Relaxed structures: Fm-3m Al(111) on Pcca BiGaO3(100)

15 cells of Al(111) on 2 of BiGaO3(100), with [31-4] along [001]; the film is strained by +2.2% and −3.3% in the plane and +0.7% along its normal. The learned potential PET-MAD placed the film on the substrate, for up to three pairs of terminations. DFT then relaxed up to 6 Å on each side of the interface, with the rest of the substrate held and the rest of the film rigid, and the same atoms of each slab alone.

The interface (Al90Bi28Ga28O84), relaxed in r2SCAN+rVV10:
230
Lattice="0 9.8779 0 -10.2863 0 0 0 0 46.08" pbc="T T F"
O -6.607 4.163 7.076
O -1.464 4.163 7.076
O -7.17 6.975 7.183
O -2.027 6.975 7.183
O -8.633 9.649 7.198
O -3.49 9.649 7.198
Bi -5.5 5.827 7.528
Bi -0.357 5.827 7.528
Bi -10.026 1.045 7.961
Bi -4.883 1.045 7.961
Ga -7.618 8.46 8.1
Ga -2.475 8.46 8.1
Ga -7.536 3.908 8.602
Ga -2.393 3.908 8.602
O -6.074 9.347 8.711
O -0.931 9.347 8.711
O -9.313 4.083 8.779
O -4.17 4.083 8.779
O -6.884 2.423 9.474
O -1.741 2.423 9.474
O -6.596 5.306 9.682
O -1.452 5.306 9.682
O -8.332 7.8 9.706
O -3.189 7.8 9.706
O -9.204 0.722 9.956
O -4.06 0.722 9.956
Bi -10.248 8.764 10.693
Bi -5.105 8.764 10.693
Ga -7.69 1.407 10.789
Ga -2.547 1.407 10.789
Bi -10.244 3.749 10.755
Bi -5.101 3.749 10.755
Ga -7.721 6.405 10.761
Ga -2.578 6.405 10.761
O -9.201 5.54 11.445
O -4.058 5.54 11.445
O -6.373 0.478 11.637
O -1.23 0.478 11.637
O -8.448 2.521 12.086
O -3.305 2.521 12.086
O -6.964 7.296 12.206
O -1.821 7.296 12.206
O -6.33 4.435 12.611
O -1.187 4.435 12.611
O -9.099 9.374 12.611
O -3.956 9.374 12.611
Bi -5.143 1.125 13.452
Bi 0 1.125 13.452
Ga -7.715 3.549 13.452
Ga -2.572 3.549 13.452
Bi -5.143 6.064 13.452
Bi 0 6.064 13.452
Ga -7.715 8.488 13.452
Ga -2.572 8.488 13.452
O -9.099 4.435 14.293
O -3.956 4.435 14.293
O -6.33 9.374 14.293
O -1.187 9.374 14.293
O -6.997 2.47 14.806
O -1.854 2.47 14.806
O -8.432 7.408 14.806
O -3.289 7.408 14.806
O -9.099 0.504 15.318
O -3.956 0.504 15.318
O -6.33 5.443 15.318
O -1.187 5.443 15.318
Ga -7.715 1.39 16.159
Ga -2.572 1.39 16.159
Bi -5.143 3.814 16.159
Bi 0 3.814 16.159
Ga -7.715 6.329 16.159
Ga -2.572 6.329 16.159
Bi -5.143 8.753 16.159
Bi 0 8.753 16.159
O -6.33 0.504 17
O -1.187 0.504 17
O -9.099 5.443 17
O -3.956 5.443 17
O -8.432 2.47 17.512
O -3.289 2.47 17.512
O -6.997 7.408 17.512
O -1.854 7.408 17.512
O -6.33 4.435 18.024
O -1.187 4.435 18.024
O -9.099 9.374 18.024
O -3.956 9.374 18.024
Bi -5.143 1.125 18.866
Bi 0 1.125 18.866
Ga -7.715 3.549 18.866
Ga -2.572 3.549 18.866
Bi -5.143 6.064 18.866
Bi 0 6.064 18.866
Ga -7.715 8.488 18.866
Ga -2.572 8.488 18.866
O -9.099 4.435 19.707
O -3.956 4.435 19.707
O -6.33 9.374 19.707
O -1.187 9.374 19.707
O -6.954 2.307 20.021
O -1.863 2.365 20.158
O -8.357 7.478 20.302
O -3.199 7.508 20.348
O -6.3 5.402 20.722
O -1.191 5.444 20.713
O -9.33 0.641 20.911
O -4.133 0.64 20.941
Ga -7.739 1.416 21.428
Bi -5.096 8.698 21.484
Ga -2.585 1.426 21.593
Ga -7.641 6.304 21.556
Bi -0.036 8.69 21.589
Bi -10.22 3.863 21.675
Bi -4.999 3.857 21.7
Ga -2.45 6.367 21.665
O -6.782 0.154 22.375
O -9.118 5.606 22.384
O -8.185 2.869 22.473
O -3.954 5.639 22.454
O -1.665 0.127 22.574
O -3.07 2.744 22.817
O -6.812 7.261 23.011
O -1.584 7.293 23.069
O -6.077 4.552 23.516
O -1.071 4.673 23.561
O -4.202 8.493 23.553
O -9.348 8.599 23.576
Ga -7.586 8.897 23.608
Ga -2.421 8.796 23.808
Ga -7.39 3.331 24.077
Bi -5.138 6.392 24.196
Ga -2.061 3.264 24.293
Bi -10.026 6.167 24.346
Bi -5.448 1.451 24.752
Bi -10.277 1.606 24.946
O -8.521 4.413 25.086
O -6.705 9.49 25.086
O -2.069 8.876 25.634
O -3.261 3.741 25.735
O -3.485 6.606 26.493
O -8.276 7.869 26.535
Al -1.649 0.404 26.827
Al -8.525 3.97 26.823
Al -6.968 9.133 26.813
Al -2.117 7.685 27.016
Al -3.58 2.456 27.128
Al -2.921 4.983 27.079
Al -6.453 1.958 27.41
Al -9.042 1.194 27.549
Al -0.808 3.046 27.46
Al -0.295 5.73 27.538
Al -7.736 6.452 27.53
Al -4.999 7.134 27.48
Al -9.745 8.442 27.472
Al -5.865 4.51 27.567
Al -4.378 9.786 27.6
Al -1.286 8.889 29.525
Al -2.584 3.59 29.594
Al -6.034 0.309 29.726
Al -0.51 1.58 29.716
Al -5.287 2.906 29.737
Al -4.592 5.552 29.746
Al -1.891 6.228 29.712
Al -3.246 0.979 29.813
Al -8.044 2.287 29.823
Al -10.088 4.212 29.78
Al -7.378 4.897 29.804
Al -9.438 6.892 29.785
Al -6.681 7.567 29.782
Al -3.922 8.194 29.762
Al -8.735 9.503 29.801
Al -0.032 0.085 32.083
Al -7.576 0.744 32.083
Al -4.833 1.402 32.083
Al -2.09 2.061 32.083
Al -9.633 2.719 32.083
Al -6.89 3.378 32.083
Al -4.147 4.036 32.083
Al -1.404 4.695 32.083
Al -8.947 5.353 32.083
Al -6.204 6.012 32.083
Al -3.461 6.67 32.083
Al -0.718 7.329 32.083
Al -8.261 7.987 32.083
Al -5.518 8.646 32.083
Al -2.775 9.305 32.083
Al -1.633 0.524 34.397
Al -9.176 1.183 34.397
Al -6.433 1.841 34.397
Al -3.69 2.5 34.397
Al -0.947 3.158 34.397
Al -8.49 3.817 34.397
Al -5.747 4.475 34.397
Al -3.004 5.134 34.397
Al -0.261 5.792 34.397
Al -7.804 6.451 34.397
Al -5.061 7.109 34.397
Al -2.318 7.768 34.397
Al -9.861 8.427 34.397
Al -7.118 9.085 34.397
Al -4.375 9.743 34.397
Al -5.938 0.307 36.701
Al -3.195 0.966 36.701
Al -0.452 1.624 36.701
Al -7.995 2.283 36.701
Al -5.252 2.941 36.701
Al -2.509 3.6 36.701
Al -10.053 4.258 36.701
Al -7.31 4.917 36.701
Al -4.567 5.575 36.701
Al -1.824 6.234 36.701
Al -9.367 6.892 36.701
Al -6.624 7.551 36.701
Al -3.881 8.209 36.701
Al -1.138 8.868 36.701
Al -8.681 9.526 36.701
Al -10.254 0.092 39.029
Al -7.511 0.751 39.029
Al -4.768 1.409 39.029
Al -2.025 2.068 39.029
Al -9.569 2.726 39.029
Al -6.826 3.385 39.029
Al -4.083 4.043 39.029
Al -1.34 4.702 39.029
Al -8.883 5.36 39.029
Al -6.14 6.019 39.029
Al -3.397 6.678 39.029
Al -0.654 7.336 39.029
Al -8.197 7.995 39.029
Al -5.454 8.653 39.029
Al -2.711 9.312 39.029

The strained slab of Fm-3m Al(111) alone (Al90), relaxed in r2SCAN+rVV10:
90
Lattice="0 9.8779 0 -10.2863 0 0 0 0 25.6" pbc="T T F"
Al -1.705 0.527 7.008
Al -9.248 1.186 7.008
Al -6.505 1.844 7.008
Al -3.763 2.502 7.008
Al -1.019 3.161 7.008
Al -8.563 3.82 7.008
Al -5.82 4.478 7.008
Al -3.076 5.137 7.008
Al -0.334 5.795 7.008
Al -7.877 6.454 7.008
Al -5.133 7.112 7.008
Al -2.39 7.771 7.008
Al -9.934 8.429 7.008
Al -7.191 9.088 7.008
Al -4.448 9.746 7.008
Al -6.015 0.315 9.351
Al -3.272 0.973 9.351
Al -0.529 1.632 9.351
Al -8.073 2.29 9.351
Al -5.33 2.949 9.351
Al -2.587 3.607 9.351
Al -10.13 4.266 9.351
Al -7.387 4.924 9.351
Al -4.644 5.583 9.351
Al -1.901 6.241 9.351
Al -9.444 6.9 9.351
Al -6.701 7.558 9.351
Al -3.958 8.217 9.351
Al -1.215 8.875 9.351
Al -8.758 9.534 9.351
Al -0.046 0.1 11.643
Al -7.589 0.759 11.643
Al -4.846 1.417 11.643
Al -2.103 2.076 11.643
Al -9.647 2.734 11.643
Al -6.904 3.393 11.643
Al -4.161 4.051 11.643
Al -1.418 4.71 11.643
Al -8.961 5.368 11.643
Al -6.218 6.027 11.643
Al -3.475 6.685 11.643
Al -0.732 7.344 11.643
Al -8.275 8.002 11.643
Al -5.532 8.661 11.643
Al -2.789 9.319 11.643
Al -1.646 0.539 13.957
Al -9.19 1.198 13.957
Al -6.447 1.856 13.957
Al -3.704 2.515 13.957
Al -0.96 3.173 13.957
Al -8.504 3.832 13.957
Al -5.761 4.49 13.957
Al -3.018 5.149 13.957
Al -0.275 5.807 13.957
Al -7.818 6.466 13.957
Al -5.075 7.124 13.957
Al -2.332 7.783 13.957
Al -9.875 8.441 13.957
Al -7.132 9.1 13.957
Al -4.389 9.758 13.957
Al -5.952 0.322 16.261
Al -3.209 0.98 16.261
Al -0.466 1.639 16.261
Al -8.009 2.297 16.261
Al -5.266 2.956 16.261
Al -2.523 3.615 16.261
Al -10.066 4.273 16.261
Al -7.323 4.931 16.261
Al -4.58 5.59 16.261
Al -1.837 6.249 16.261
Al -9.38 6.907 16.261
Al -6.638 7.566 16.261
Al -3.894 8.224 16.261
Al -1.151 8.883 16.261
Al -8.695 9.541 16.261
Al -10.268 0.107 18.589
Al -7.525 0.766 18.589
Al -4.782 1.424 18.589
Al -2.039 2.083 18.589
Al -9.582 2.741 18.589
Al -6.839 3.4 18.589
Al -4.096 4.058 18.589
Al -1.353 4.717 18.589
Al -8.897 5.375 18.589
Al -6.154 6.034 18.589
Al -3.411 6.692 18.589
Al -0.668 7.351 18.589
Al -8.211 8.009 18.589
Al -5.468 8.668 18.589
Al -2.725 9.326 18.589
